Relaxed point defects in CdLiAl3P4 (P-43m)

Each is one defect in a periodic cell, named by the atoms that it adds and removes. Nearby atoms may have rearranged, and its site needn't be the most stable one. Unless it was free, the lattice is the bulk crystal's, which may come from another functional.

One Cd vacancy (Al24Cd7Li8P32, net moment 2 μB), relaxed in r2SCAN:
71
Lattice="11.2925 0 0 0 11.2925 0 11.2925 11.2925 11.2925" pbc="T T T"
Cd 5.643 0 0
Al 8.509 2.78 0.003
Cd 5.643 5.646 0
Cd 11.289 5.646 0
Al 2.777 8.512 0.002
P 12.676 1.387 1.387
P 4.173 4.176 1.449
P 7.113 7.117 1.449
P 9.902 9.905 1.387
P 7.102 1.458 1.458
P 9.831 4.187 1.458
P 12.748 7.105 1.458
P 4.184 9.834 1.458
Al 5.636 2.818 2.818
Li 8.466 2.824 2.824
Al 11.287 2.78 2.78
Li 14.087 2.798 2.798
Al 14.107 5.64 2.818
Al 8.472 5.653 2.818
Al 5.65 8.475 2.818
Li 8.491 8.494 2.798
Al 11.292 8.512 2.78
Li 14.113 8.469 2.824
Al 8.509 11.295 2.78
Al 14.07 11.29 2.78
P 7.1 4.189 4.189
P 12.738 4.176 4.176
P 9.84 7.117 4.176
P 15.479 7.103 4.19
P 7.113 9.843 4.176
P 12.748 9.834 4.187
P 15.465 12.742 4.176
P 9.831 12.751 4.187
Cd 11.289 5.646 5.646
Cd 16.936 5.646 5.646
Al 8.472 8.475 5.64
Cd 11.289 11.292 5.646
Cd 16.935 11.292 5.646
Al 14.107 14.11 5.64
Al 14.107 8.475 5.653
Al 8.472 14.11 5.653
P 12.738 7.117 7.117
P 18.393 7.103 7.103
P 9.831 9.834 7.105
P 15.465 9.843 7.117
P 18.406 12.742 7.117
P 12.748 12.751 7.105
P 9.84 15.468 7.117
P 15.479 15.482 7.103
Al 11.287 8.512 8.512
Li 14.087 8.494 8.494
Al 16.929 8.474 8.474
Li 19.758 8.469 8.469
Al 14.07 11.295 8.512
Al 19.801 11.29 8.512
Al 11.292 14.073 8.512
Li 14.113 14.116 8.469
Al 16.942 14.11 8.475
Li 19.783 14.091 8.494
Al 14.107 16.945 8.475
Al 19.764 16.932 8.475
P 18.394 9.834 9.834
P 15.477 12.751 9.834
P 12.748 15.48 9.834
P 18.406 15.468 9.843
P 15.465 18.409 9.843
P 21.124 18.398 9.834
P 12.676 9.906 9.906
P 21.194 12.68 9.905
Al 14.07 14.073 11.29
Al 19.801 19.805 11.29
